Relaxed structures from a DFT study of interstitial Au in GaN (P63mc)

They can include metastable forms and reference structures, such as a clean host or a free molecule. Learned potentials proposed many of the starting structures, and made any amorphous part.

A periodic cell (AuGa150N150, charge +2, net moment 1 μB), relaxed in r2SCAN:
301
Lattice="15.919 0 0 -7.9595 13.7863 0 0 0 15.5531" pbc="T T T"
Ga 3.184 1.838 -0.001
Ga 6.36 1.834 0.003
Ga 4.771 4.6 0
Ga 3.187 7.357 -0.001
Ga 6.356 7.362 0.005
Ga 1.597 10.111 -0.001
Ga 4.776 10.111 -0.001
Ga 7.955 10.119 -0.001
Ga -3.185 12.869 -0.001
Ga 0.001 12.862 0
Ga 3.185 12.853 0.005
Ga 6.373 12.859 -0.001
N 9.548 1.811 1.941
N 12.749 1.769 1.9
N -1.515 4.624 1.892
N 1.615 4.604 1.945
N 7.934 4.607 1.941
N -3.121 7.406 1.892
N 0.018 7.363 1.95
N 9.498 7.4 1.9
N -1.573 10.126 1.945
N 0.002 1.838 1.952
N 3.183 1.838 1.952
N 6.363 1.836 1.956
N 4.774 4.601 1.952
N 3.19 7.358 1.952
N 6.363 7.357 1.958
N -4.775 10.112 1.952
N 1.599 10.113 1.952
N 4.776 10.111 1.952
N 7.95 10.12 1.952
N -6.368 12.867 1.952
N -3.184 12.868 1.952
N 0.004 12.863 1.952
N 3.185 12.862 1.958
N 6.371 12.854 1.952
N 11.178 4.616 2.073
Ga 12.928 3.57 2.411
Ga 11.147 6.655 2.411
Ga 9.472 3.631 2.483
Ga 1.596 0.916 2.591
Ga 4.767 0.914 2.592
Ga 7.939 0.899 2.586
Ga 11.147 0.903 2.586
Ga 14.352 0.887 2.593
Ga 0.049 3.676 2.584
Ga 3.189 3.674 2.588
Ga 6.34 3.669 2.586
Ga -1.566 6.449 2.573
Ga 1.605 6.439 2.59
Ga 4.772 6.438 2.594
Ga 7.947 6.445 2.586
Ga -3.16 9.234 2.584
Ga 0.011 9.2 2.59
Ga 3.187 9.193 2.591
Ga 6.363 9.196 2.593
Ga 9.536 9.229 2.593
Ga 1.593 11.944 2.594
Ga 4.778 11.942 2.593
Ga 7.962 11.95 2.594
Ga -4.777 11.954 2.591
Ga -1.592 11.955 2.588
Ga 11.376 4.73 4.109
N 12.882 3.632 4.378
N 11.178 6.583 4.378
N 1.585 0.915 4.543
N 4.76 0.911 4.546
N 7.925 0.893 4.541
N 11.141 0.927 4.548
N 14.321 0.918 4.546
N 9.454 3.621 4.468
N 0.026 3.674 4.535
N 3.178 3.669 4.539
N 6.327 3.66 4.541
N -1.588 6.436 4.532
N 1.597 6.436 4.543
N 4.779 6.434 4.548
N 7.965 6.429 4.548
N -3.173 9.215 4.535
N 0.004 9.195 4.543
N 3.187 9.193 4.543
N 6.367 9.191 4.546
N 9.547 9.187 4.546
N -4.783 11.945 4.543
N -1.601 11.947 4.539
N 4.775 11.949 4.546
N 7.956 11.947 4.545
N 1.593 11.951 4.548
Ga 0.001 1.836 5.181
Ga 3.172 1.834 5.183
Ga 6.34 1.823 5.19
Ga 9.514 1.755 5.168
Ga 12.736 1.849 5.177
Ga -1.544 4.603 5.172
Ga 1.604 4.6 5.181
Ga 4.745 4.598 5.181
Ga 7.869 4.605 5.168
Ga 9.56 7.349 5.177
Ga -3.154 7.391 5.172
Ga 0.012 7.36 5.182
Ga 3.186 7.359 5.184
Ga 6.362 7.362 5.189
Ga -4.777 10.112 5.181
Ga -1.583 10.119 5.181
Ga 1.598 10.109 5.184
Ga 4.775 10.11 5.185
Ga 7.955 10.112 5.185
Ga -0.013 12.84 5.181
Ga -6.373 12.865 5.183
Ga -3.194 12.86 5.183
Ga 3.188 12.859 5.189
Ga 6.367 12.863 5.185
Au 10.482 4.214 6.195
N -0.006 1.836 7.137
N 3.169 1.835 7.137
N 6.338 1.822 7.148
N 12.731 1.847 7.141
N -1.533 4.597 7.126
N 1.601 4.604 7.131
N 4.728 4.603 7.133
N 6.372 7.347 7.143
N 9.556 7.345 7.141
N -3.153 7.404 7.126
N 0.003 7.355 7.135
N 3.185 7.358 7.136
N -4.781 10.106 7.137
N -1.581 10.114 7.131
N 1.597 10.109 7.136
N 4.774 10.11 7.136
N 7.951 10.11 7.136
N -0.018 12.823 7.133
N -6.376 12.863 7.135
N -3.194 12.856 7.137
N 3.181 12.875 7.143
N 6.363 12.86 7.136
N 9.475 1.745 7.164
N 7.84 4.576 7.164
N 11.536 4.823 7.657
Ga 7.877 0.823 7.802
Ga 1.583 0.909 7.777
Ga 4.741 0.9 7.783
Ga 11.14 0.913 7.804
Ga 14.334 0.896 7.779
Ga 0.046 3.671 7.781
Ga 3.161 3.669 7.783
Ga 6.243 3.654 7.802
Ga -1.583 6.439 7.783
Ga 1.596 6.439 7.775
Ga 4.767 6.44 7.78
Ga 7.952 6.434 7.804
Ga -3.166 9.234 7.781
Ga 0.007 9.193 7.775
Ga 3.185 9.192 7.778
Ga 6.362 9.192 7.779
Ga 9.535 9.209 7.779
Ga -4.789 11.946 7.777
Ga -1.61 11.932 7.783
Ga 1.593 11.939 7.78
Ga 4.773 11.943 7.779
Ga 7.955 11.946 7.777
Ga 12.945 3.598 7.92
Ga 11.18 6.655 7.92
Ga 9.111 3.423 8.018
N 1.59 0.916 9.727
N 4.768 0.915 9.733
N 7.95 0.915 9.749
N 14.327 0.911 9.732
N 0.011 3.676 9.733
N 3.184 3.672 9.732
N 6.359 3.671 9.749
N -1.596 6.432 9.739
N 1.594 6.434 9.726
N 4.774 6.431 9.73
N -3.179 9.201 9.733
N 0.001 9.194 9.726
N 3.184 9.191 9.729
N 6.365 9.191 9.729
N 9.544 9.195 9.732
N -4.78 11.948 9.727
N 1.588 11.949 9.73
N 4.774 11.946 9.729
N 7.958 11.948 9.726
N -1.596 11.951 9.732
N 11.144 0.921 9.753
N 12.787 3.639 9.843
N 9.523 3.661 9.82
N 7.961 6.434 9.753
N 11.137 6.498 9.843
Ga 0.003 1.834 10.368
Ga 3.177 1.834 10.374
Ga 6.35 1.829 10.39
Ga 9.552 1.79 10.438
Ga 12.748 1.803 10.426
Ga -1.554 4.604 10.418
Ga 1.6 4.599 10.372
Ga 4.76 4.599 10.383
Ga 7.918 4.62 10.438
Ga 11.172 4.613 10.359
Ga -3.157 7.382 10.418
Ga 0.009 7.358 10.363
Ga 3.182 7.356 10.369
Ga 6.354 7.361 10.374
Ga 9.526 7.382 10.426
Ga -4.779 10.115 10.368
Ga -1.585 10.116 10.372
Ga 1.594 10.108 10.369
Ga 4.773 10.109 10.371
Ga 7.952 10.116 10.37
Ga -6.371 12.866 10.369
Ga -3.191 12.864 10.374
Ga -0.005 12.852 10.383
Ga 3.184 12.852 10.374
Ga 6.369 12.858 10.37
N 0.004 1.836 12.317
N 3.183 1.838 12.323
N 6.364 1.836 12.334
N 1.6 4.599 12.32
N 4.775 4.598 12.329
N 11.145 4.597 12.329
N 0.011 7.36 12.313
N 3.186 7.355 12.32
N 6.362 7.356 12.323
N -4.776 10.115 12.317
N -1.585 10.116 12.32
N 1.595 10.111 12.32
N 4.776 10.11 12.322
N 7.955 10.113 12.319
N -6.369 12.867 12.32
N -3.184 12.867 12.323
N 0.002 12.866 12.329
N 3.184 12.861 12.323
N 6.368 12.863 12.319
N 9.549 1.834 12.366
N 12.737 1.826 12.366
N -1.577 4.6 12.358
N 7.954 4.597 12.366
N -3.173 7.364 12.358
N 9.541 7.361 12.366
Ga 1.595 0.916 12.96
Ga 4.768 0.915 12.966
Ga 7.946 0.91 12.976
Ga 11.144 0.898 12.976
Ga 14.345 0.906 12.963
Ga 0.022 3.668 12.959
Ga 3.185 3.674 12.963
Ga 6.353 3.67 12.976
Ga 9.558 3.681 12.979
Ga 12.741 3.676 12.964
Ga -1.569 6.447 12.96
Ga 1.598 6.437 12.958
Ga 4.771 6.438 12.965
Ga 7.942 6.446 12.976
Ga 11.146 6.439 12.964
Ga -3.181 9.215 12.959
Ga 0.006 9.195 12.958
Ga 3.185 9.192 12.961
Ga 6.365 9.196 12.962
Ga 9.549 9.214 12.963
Ga 1.593 11.943 12.965
Ga 4.778 11.944 12.962
Ga 7.96 11.949 12.96
Ga -4.777 11.953 12.96
Ga -1.594 11.951 12.963
N 1.597 0.918 14.913
N 4.775 0.919 14.916
N 7.954 0.918 14.922
N 11.139 0.905 14.917
N 14.346 0.909 14.908
N 0.025 3.667 14.904
N 3.191 3.674 14.913
N 6.363 3.672 14.922
N 12.745 3.678 14.942
N -1.568 6.448 14.9
N 1.599 6.436 14.91
N 4.776 6.435 14.916
N 7.945 6.438 14.917
N 11.149 6.442 14.942
N -3.18 9.218 14.904
N 0.005 9.197 14.91
N 3.186 9.193 14.913
N 6.369 9.194 14.915
N 9.552 9.213 14.908
N 1.593 11.948 14.916
N 4.778 11.948 14.915
N -4.775 11.954 14.913
N -1.591 11.956 14.913
N 7.962 11.95 14.911
N 9.564 3.684 14.954
Ga 9.55 1.817 15.536
Ga 12.745 1.802 15.505
Ga -1.546 4.613 15.5
Ga 1.607 4.6 15.547
Ga 7.941 4.605 15.536
Ga 11.16 4.605 15.54
Ga -3.146 7.384 15.5
Ga 9.524 7.381 15.505
Ga -1.581 10.122 15.547
Ga 0.011 1.834 15.551
Ga 0.02 7.365 15.55
Ga -4.774 10.122 15.551
Ga -6.366 12.868 15.551

A periodic cell (AuGa150N150, charge +1), relaxed in r2SCAN:
301
Lattice="15.919 0 0 -7.9595 13.7863 0 0 0 15.5531" pbc="T T T"
Ga 0 1.838 0.002
Ga 3.18 1.84 0
Ga 6.356 1.84 0.001
Ga 9.533 1.856 0.004
Ga -1.589 4.593 -0.001
Ga 1.591 4.594 0.002
Ga 4.77 4.595 0.003
Ga 7.974 4.565 0.009
Ga 11.151 4.589 0.001
Ga -3.175 7.349 0.001
Ga 6.43 7.263 0.004
Ga 9.577 7.337 0.009
Ga -4.742 10.112 0.009
Ga -1.617 10.116 0.004
Ga 1.501 10.117 0.002
Ga 8.068 10.1 0.004
Ga -6.371 12.872 0.003
Ga -3.192 12.876 0.001
Ga 3.132 12.941 0.002
Au 5.457 9.716 0.709
N -1.587 4.592 1.95
N 3.194 7.371 1.946
N 1.593 10.105 1.948
N 6.356 12.848 1.946
N 0.004 12.865 1.948
N 3.188 12.867 1.948
N 0.001 1.834 1.952
N 3.183 1.838 1.951
N 6.364 1.837 1.952
N 9.55 1.833 1.954
N 12.738 1.83 1.95
N 1.595 4.595 1.952
N 4.778 4.603 1.956
N 7.971 4.573 1.96
N 11.151 4.586 1.953
N -3.172 7.35 1.953
N 6.415 7.321 2.003
N 9.572 7.34 1.965
N 0.008 7.354 1.95
N -4.751 10.11 1.96
N -1.589 10.113 1.954
N 8.01 10.084 2.003
N -6.374 12.861 1.956
N -3.185 12.87 1.952
N 4.77 10.113 2.514
Ga 1.593 0.917 2.591
Ga 4.773 0.92 2.592
Ga 7.956 0.919 2.591
Ga 11.141 0.925 2.596
Ga 14.332 0.913 2.588
Ga 0.003 3.674 2.59
Ga 3.186 3.676 2.591
Ga 6.369 3.674 2.595
Ga 9.563 3.666 2.599
Ga 12.743 3.671 2.59
Ga -1.583 6.428 2.59
Ga 1.599 6.432 2.588
Ga 4.786 6.438 2.609
Ga 8 6.395 2.62
Ga 11.164 6.421 2.597
Ga -3.169 9.185 2.599
Ga -0.006 9.189 2.596
Ga 9.605 9.174 2.62
Ga -4.774 11.948 2.595
Ga 1.594 11.946 2.598
Ga 7.96 11.936 2.609
Ga -1.594 11.951 2.591
Ga 3.132 9.169 2.693
Ga 4.768 12.003 2.693
Ga 6.515 9.105 2.854
N 1.594 0.918 4.542
N 4.774 0.919 4.543
N 7.956 0.921 4.541
N 11.139 0.923 4.547
N 14.333 0.917 4.543
N 0.001 3.675 4.54
N 3.185 3.674 4.542
N 6.369 3.676 4.546
N 9.558 3.674 4.548
N 12.739 3.674 4.541
N -1.588 6.43 4.541
N 1.596 6.429 4.543
N 11.152 6.428 4.549
N -3.179 9.186 4.548
N -0.005 9.192 4.547
N -4.775 11.946 4.546
N -1.595 11.949 4.541
N 4.779 6.438 4.567
N 7.974 6.421 4.572
N 3.144 9.17 4.64
N 9.569 9.184 4.572
N 1.593 11.947 4.553
N 7.957 11.942 4.567
N 4.774 11.992 4.64
N 6.42 9.16 4.732
Ga 0.004 1.84 5.177
Ga 3.184 1.838 5.182
Ga 6.364 1.837 5.182
Ga 9.547 1.84 5.181
Ga 12.738 1.839 5.176
Ga -1.59 4.593 5.18
Ga 1.591 4.59 5.177
Ga 4.775 4.588 5.183
Ga 7.966 4.581 5.193
Ga 11.15 4.591 5.186
Ga -3.177 7.348 5.186
Ga 0 7.349 5.176
Ga 3.177 7.335 5.223
Ga 9.566 7.343 5.202
Ga -4.76 10.111 5.193
Ga -1.596 10.112 5.181
Ga 1.57 10.113 5.219
Ga 4.765 10.115 5.189
Ga -6.362 12.871 5.183
Ga -3.185 12.87 5.182
Ga -0.008 12.871 5.176
Ga 3.17 12.884 5.219
Ga 6.379 12.881 5.223
Ga 6.382 7.304 5.259
Ga 8.008 10.121 5.259
N 0.003 1.841 7.129
N 3.182 1.839 7.135
N 6.362 1.839 7.134
N 9.543 1.843 7.132
N 12.734 1.844 7.127
N -1.593 4.595 7.133
N 1.59 4.591 7.13
N 4.773 4.587 7.134
N 7.958 4.591 7.143
N 11.143 4.595 7.138
N -0.006 7.35 7.127
N -3.184 7.352 7.138
N -4.773 10.113 7.143
N -1.601 10.114 7.132
N -6.362 12.873 7.134
N -3.188 12.87 7.134
N -0.014 12.875 7.126
N 3.18 7.344 7.173
N 6.37 7.339 7.195
N 9.556 7.349 7.15
N 1.577 10.113 7.167
N 4.769 10.113 7.165
N 7.973 10.114 7.195
N 3.173 12.878 7.167
N 6.373 12.874 7.173
Ga 1.592 0.923 7.773
Ga 4.772 0.921 7.774
Ga 7.952 0.924 7.77
Ga 11.139 0.941 7.766
Ga 14.327 0.939 7.768
Ga -0.002 3.677 7.769
Ga 3.18 3.673 7.773
Ga 6.365 3.673 7.777
Ga 9.551 3.678 7.776
Ga 12.735 3.68 7.773
Ga -1.596 6.431 7.773
Ga 1.574 6.423 7.768
Ga 4.773 6.413 7.784
Ga 7.974 6.422 7.793
Ga 11.148 6.43 7.781
Ga -3.186 9.189 7.776
Ga -0.022 9.183 7.766
Ga 3.177 9.191 7.779
Ga 6.362 9.193 7.789
Ga 9.568 9.183 7.793
Ga -4.774 11.951 7.777
Ga -1.6 11.951 7.77
Ga 1.569 11.961 7.763
Ga 4.771 11.953 7.779
Ga 7.976 11.96 7.784
N 1.588 0.923 9.727
N 4.77 0.922 9.727
N 7.951 0.927 9.723
N 14.324 0.945 9.715
N 11.135 0.951 9.711
N -0.006 3.679 9.722
N 3.178 3.677 9.727
N 6.364 3.677 9.729
N 9.548 3.685 9.727
N 12.732 3.683 9.726
N -1.6 6.433 9.726
N 1.567 6.422 9.715
N 4.776 6.416 9.724
N 7.967 6.431 9.737
N 11.142 6.434 9.733
N -3.194 9.189 9.727
N -0.032 9.181 9.711
N 9.556 9.185 9.737
N -4.778 11.95 9.729
N -1.604 11.951 9.723
N 1.561 11.965 9.704
N 7.974 11.956 9.724
N 3.167 9.191 9.761
N 6.349 9.201 9.768
N 4.767 11.961 9.761
Ga 3.172 7.309 10.31
Ga 6.366 7.333 10.346
Ga 1.537 10.131 10.303
Ga 7.975 10.121 10.346
Ga 3.137 12.904 10.303
Ga 6.399 12.899 10.31
Ga 0.002 1.848 10.363
Ga 3.18 1.84 10.366
Ga 6.359 1.841 10.366
Ga 9.537 1.853 10.36
Ga 12.731 1.85 10.363
Ga -1.596 4.597 10.364
Ga 1.584 4.588 10.363
Ga 4.772 4.583 10.372
Ga 7.956 4.593 10.37
Ga 11.141 4.598 10.368
Ga -0.013 7.35 10.363
Ga 9.555 7.35 10.377
Ga -3.188 7.353 10.368
Ga -4.776 10.114 10.37
Ga -1.612 10.114 10.36
Ga 4.755 10.121 10.356
Ga -6.359 12.876 10.372
Ga -3.191 12.872 10.366
Ga -0.025 12.881 10.361
N 1.498 10.144 12.244
N 3.107 12.931 12.244
N 3.18 1.84 12.319
N 6.356 1.843 12.319
N 12.731 1.84 12.319
N 0.008 1.851 12.316
N 9.527 1.859 12.311
N -1.594 4.596 12.318
N 1.584 4.581 12.316
N 4.772 4.589 12.325
N 7.952 4.594 12.32
N 11.14 4.597 12.321
N 3.166 7.266 12.255
N 6.364 7.326 12.288
N -3.187 7.354 12.321
N -0.004 7.355 12.319
N 9.55 7.353 12.329
N -4.779 10.116 12.32
N -1.623 10.12 12.311
N 7.981 10.125 12.288
N -6.364 12.873 12.325
N -3.194 12.874 12.319
N -0.025 12.881 12.314
N 6.434 12.925 12.255
N 4.718 10.143 12.455
Ga 2.966 9.063 12.741
Ga 4.777 12.199 12.741
Ga 6.432 9.153 12.871
Ga 1.558 11.967 12.932
Ga 1.593 0.924 12.961
Ga 4.769 0.923 12.959
Ga 7.944 0.931 12.958
Ga 11.112 0.967 12.954
Ga 14.344 0.96 12.962
Ga -0.004 3.678 12.963
Ga 3.18 3.672 12.961
Ga 6.364 3.675 12.965
Ga 9.545 3.688 12.961
Ga 12.732 3.683 12.96
Ga -1.6 6.432 12.96
Ga 1.564 6.398 12.962
Ga 4.781 6.422 12.953
Ga 7.967 6.422 12.961
Ga 11.145 6.432 12.965
Ga -3.198 9.19 12.961
Ga -0.057 9.193 12.954
Ga 9.565 9.189 12.961
Ga 7.972 11.949 12.953
Ga -4.777 11.951 12.964
Ga -1.61 11.954 12.958
Ga 4.294 10.387 14.447
N 2.934 9.131 14.701
N 4.702 12.194 14.701
N 6.644 9.031 14.759
N 1.589 0.919 14.914
N 4.769 0.923 14.912
N 7.95 0.926 14.912
N 14.331 0.915 14.913
N 11.117 0.966 14.905
N 0.002 3.675 14.914
N 3.182 3.678 14.914
N 6.364 3.679 14.918
N 9.559 3.675 14.911
N 12.742 3.674 14.911
N -1.587 6.428 14.911
N 1.597 6.431 14.913
N 4.784 6.446 14.912
N 8.009 6.379 14.915
N 11.161 6.423 14.916
N -3.179 9.184 14.911
N -0.055 9.189 14.905
N 9.623 9.175 14.915
N -4.78 11.949 14.918
N 7.953 11.934 14.911
N -1.603 11.952 14.912
N 1.584 11.952 14.895
Ga 12.736 1.84 15.549
Ga -0.002 7.35 15.549
Ga 3.189 7.372 15.542
Ga -0.019 12.877 15.549
Ga 6.353 12.852 15.542

A periodic cell (AuGa150N150, net moment 1 μB), relaxed in r2SCAN:
301
Lattice="15.919 0 0 -7.9595 13.7863 0 0 0 15.5531" pbc="T T T"
Ga -0.002 1.839 0.002
Ga 3.178 1.843 0.003
Ga 6.365 1.843 0.004
Ga 9.553 1.84 0.003
Ga 12.736 1.839 0.003
Ga -1.593 4.59 0.003
Ga 4.774 4.595 0.001
Ga 7.954 4.593 0.004
Ga 11.137 4.587 0.009
Ga -3.198 7.316 0.047
Ga 6.362 7.349 0.003
Ga 9.54 7.345 0.015
Ga -0.001 7.352 0.003
Ga -4.814 10.116 0.045
Ga -1.594 10.108 0.003
Ga 4.775 10.111 0.002
Ga 7.946 10.11 0.01
Ga -6.376 12.871 0.004
Ga -3.196 12.876 0.016
Ga 0.007 12.876 0.012
Ga 6.366 12.87 0.002
N 1.59 4.592 1.948
N 3.186 7.349 1.946
N 1.594 10.11 1.947
N 4.777 10.112 1.95
N 3.189 12.871 1.944
N -0.002 1.839 1.953
N 3.179 1.841 1.952
N 6.367 1.842 1.952
N 9.554 1.841 1.952
N 12.736 1.84 1.953
N -1.593 4.59 1.952
N 4.775 4.595 1.953
N 7.957 4.594 1.956
N 11.141 4.593 1.959
N -3.191 7.339 1.982
N -0.002 7.348 1.954
N 9.547 7.35 1.964
N 6.365 7.351 1.954
N -4.792 10.112 1.981
N -1.594 10.109 1.957
N 7.954 10.11 1.959
N -6.375 12.871 1.953
N -3.192 12.87 1.963
N 0.003 12.872 1.958
N 6.367 12.87 1.951
Ga 1.589 0.922 2.592
Ga 4.773 0.928 2.587
Ga 7.96 0.928 2.588
Ga 11.145 0.921 2.589
Ga 14.327 0.921 2.592
Ga 0 3.676 2.592
Ga 3.182 3.677 2.591
Ga 6.366 3.677 2.596
Ga 9.549 3.676 2.596
Ga 12.734 3.675 2.595
Ga -1.593 6.424 2.594
Ga 1.596 6.429 2.581
Ga 4.775 6.431 2.593
Ga 7.954 6.43 2.598
Ga 11.134 6.426 2.609
Ga -3.19 9.188 2.59
Ga 0.002 9.19 2.584
Ga 3.188 9.187 2.58
Ga 6.364 9.189 2.593
Ga 9.539 9.186 2.607
Ga 4.777 11.95 2.587
Ga 7.955 11.95 2.592
Ga -4.788 11.952 2.597
Ga -1.593 11.95 2.586
Ga 1.6 11.951 2.576
N 1.591 0.923 4.542
N 4.775 0.931 4.533
N 7.963 0.933 4.534
N 11.147 0.924 4.539
N 14.328 0.922 4.543
N 0 3.678 4.543
N 3.186 3.676 4.541
N 6.368 3.676 4.547
N 9.553 3.681 4.546
N 12.735 3.678 4.546
N -1.6 6.426 4.537
N 1.604 6.424 4.528
N 4.777 6.431 4.544
N 7.957 6.431 4.548
N -3.191 9.188 4.538
N 0.01 9.186 4.538
N 3.198 9.184 4.528
N 6.369 9.188 4.542
N -4.789 11.947 4.54
N 4.781 11.95 4.537
N 7.956 11.949 4.541
N -1.59 11.956 4.539
N 1.608 11.956 4.518
N 11.139 6.433 4.556
N 9.546 9.187 4.555
Ga 0.004 7.328 5.142
Ga 1.615 10.12 5.144
Ga -3.201 12.879 5.146
Ga 0.021 12.879 5.147
Ga 0 1.841 5.183
Ga 3.183 1.84 5.182
Ga 6.367 1.838 5.184
Ga 9.557 1.843 5.181
Ga 12.738 1.841 5.183
Ga -1.592 4.593 5.187
Ga 1.595 4.591 5.18
Ga 4.776 4.594 5.184
Ga 7.959 4.594 5.186
Ga 11.145 4.595 5.189
Ga 9.547 7.349 5.19
Ga -3.184 7.353 5.185
Ga 3.186 7.351 5.179
Ga 6.367 7.351 5.184
Ga -4.78 10.11 5.181
Ga -1.594 10.106 5.155
Ga 4.781 10.112 5.175
Ga 7.955 10.113 5.181
Ga -6.376 12.872 5.18
Ga 3.194 12.874 5.174
Ga 6.368 12.871 5.181
N 0 1.843 7.134
N 3.181 1.839 7.133
N 6.367 1.832 7.139
N 9.565 1.85 7.13
N 12.742 1.845 7.134
N -1.592 4.594 7.139
N 1.598 4.583 7.129
N 4.777 4.592 7.135
N 7.96 4.592 7.138
N 11.148 4.6 7.138
N 0.007 7.289 7.079
N 9.549 7.348 7.142
N -3.182 7.356 7.138
N 3.186 7.35 7.134
N 6.369 7.351 7.136
N -4.782 10.111 7.135
N -1.584 10.106 7.104
N 1.642 10.129 7.083
N 4.793 10.117 7.124
N 7.956 10.116 7.13
N -6.383 12.876 7.128
N -3.226 12.889 7.085
N 0.043 12.893 7.087
N 3.207 12.881 7.124
N 6.372 12.875 7.132
Ga 0.087 9.116 7.639
Ga -1.6 12.032 7.644
Ga 1.589 0.925 7.773
Ga 4.768 0.922 7.783
Ga 7.974 0.933 7.771
Ga 11.153 0.929 7.772
Ga 14.33 0.924 7.773
Ga 0.002 3.678 7.774
Ga 3.186 3.672 7.775
Ga 6.368 3.673 7.777
Ga 9.557 3.683 7.775
Ga 12.737 3.68 7.777
Ga -1.594 6.432 7.771
Ga 1.603 6.414 7.779
Ga 4.778 6.429 7.774
Ga 7.956 6.428 7.779
Ga 11.145 6.436 7.781
Ga -3.18 9.198 7.776
Ga 3.209 9.191 7.766
Ga 6.372 9.19 7.77
Ga 9.539 9.187 7.76
Ga -4.794 11.954 7.754
Ga 1.621 11.96 7.752
Ga 4.788 11.952 7.77
Ga 7.956 11.952 7.773
N 0.462 8.917 9.556
N -1.572 12.397 9.562
N 1.581 0.934 9.728
N 4.746 0.947 9.736
N 11.166 0.946 9.728
N 14.332 0.928 9.727
N 8.01 1.022 9.723
N -0.001 3.678 9.729
N 3.192 3.667 9.726
N 6.366 3.676 9.728
N 9.56 3.701 9.726
N 12.74 3.685 9.732
N -1.597 6.438 9.732
N 1.632 6.366 9.728
N 4.788 6.419 9.726
N 7.95 6.421 9.73
N 11.119 6.408 9.735
N -3.414 9.083 9.712
N 3.323 9.17 9.715
N 6.382 9.178 9.721
N 9.455 9.163 9.714
Au -0.606 10.594 9.704
N -4.833 11.961 9.707
N 1.677 11.987 9.719
N 4.807 11.955 9.726
N 7.95 11.95 9.729
Ga -4.964 10.119 10.349
Ga -0.004 1.847 10.369
Ga 3.173 1.848 10.374
Ga 6.361 1.841 10.363
Ga 9.59 1.887 10.374
Ga 12.752 1.854 10.37
Ga -1.588 4.596 10.369
Ga 1.607 4.564 10.373
Ga 4.777 4.588 10.366
Ga 7.956 4.589 10.368
Ga 11.143 4.59 10.373
Ga -3.215 7.302 10.388
Ga 0.036 7.28 10.371
Ga 3.199 7.334 10.356
Ga 6.367 7.346 10.366
Ga 9.534 7.333 10.371
Ga 1.799 10.087 10.395
Ga 4.84 10.121 10.374
Ga 7.921 10.117 10.373
Ga -6.397 12.892 10.367
Ga -3.231 12.892 10.383
Ga 3.242 12.902 10.368
Ga 6.377 12.883 10.37
Ga 0.085 13.016 10.391
Ga -2.524 10.272 10.893
N -0.002 1.839 12.323
N 3.175 1.844 12.328
N 6.366 1.838 12.322
N 9.557 1.84 12.328
N 12.739 1.841 12.324
N -1.594 4.596 12.325
N 1.589 4.591 12.327
N 4.773 4.593 12.321
N 7.957 4.59 12.323
N 11.139 4.584 12.328
N -0.008 7.343 12.32
N 9.54 7.344 12.327
N 3.182 7.352 12.316
N 6.363 7.352 12.322
N -4.807 10.092 12.343
N 1.604 10.105 12.328
N 4.78 10.115 12.327
N 7.944 10.113 12.327
N -6.373 12.867 12.323
N -0.001 12.875 12.333
N 3.192 12.874 12.322
N 6.369 12.873 12.324
N -3.204 7.333 12.35
N -3.198 12.885 12.353
N -1.683 10.072 12.579
Ga 1.588 0.921 12.965
Ga 4.767 0.938 12.974
Ga 7.96 0.935 12.973
Ga 11.149 0.924 12.965
Ga 14.328 0.922 12.964
Ga -0.001 3.676 12.963
Ga 3.181 3.679 12.966
Ga 6.364 3.676 12.96
Ga 9.546 3.674 12.969
Ga 12.735 3.675 12.966
Ga -1.596 6.427 12.974
Ga 1.593 6.429 12.959
Ga 4.772 6.429 12.958
Ga 7.947 6.425 12.964
Ga 11.12 6.409 12.975
Ga -0.002 9.177 12.953
Ga 3.197 9.182 12.974
Ga 6.36 9.186 12.97
Ga 9.512 9.175 12.982
Ga -4.788 11.946 12.977
Ga -1.6 11.984 13.02
Ga 1.599 11.951 12.957
Ga 4.781 11.952 12.965
Ga 7.955 11.95 12.967
Ga -3.285 9.103 13.135
N 1.588 0.92 14.916
N 4.771 0.926 14.925
N 7.959 0.925 14.921
N 11.144 0.922 14.915
N 14.326 0.92 14.916
N -0.003 3.676 14.914
N 3.182 3.678 14.916
N 6.364 3.677 14.913
N 9.546 3.676 14.919
N 12.732 3.676 14.918
N -1.599 6.433 14.926
N 1.588 6.433 14.912
N 4.773 6.431 14.911
N 7.953 6.43 14.917
N 11.13 6.424 14.927
N 0.001 9.188 14.917
N 3.186 9.188 14.919
N 6.362 9.187 14.919
N 9.534 9.184 14.93
N -4.783 11.943 14.929
N 1.591 11.949 14.911
N 4.776 11.948 14.915
N 7.955 11.946 14.918
N -3.225 9.167 15.029
N -1.594 11.964 14.956
Ga 1.591 10.109 15.55
Ga 3.186 12.869 15.548
Ga 1.589 4.595 15.551
Ga 3.183 7.348 15.55
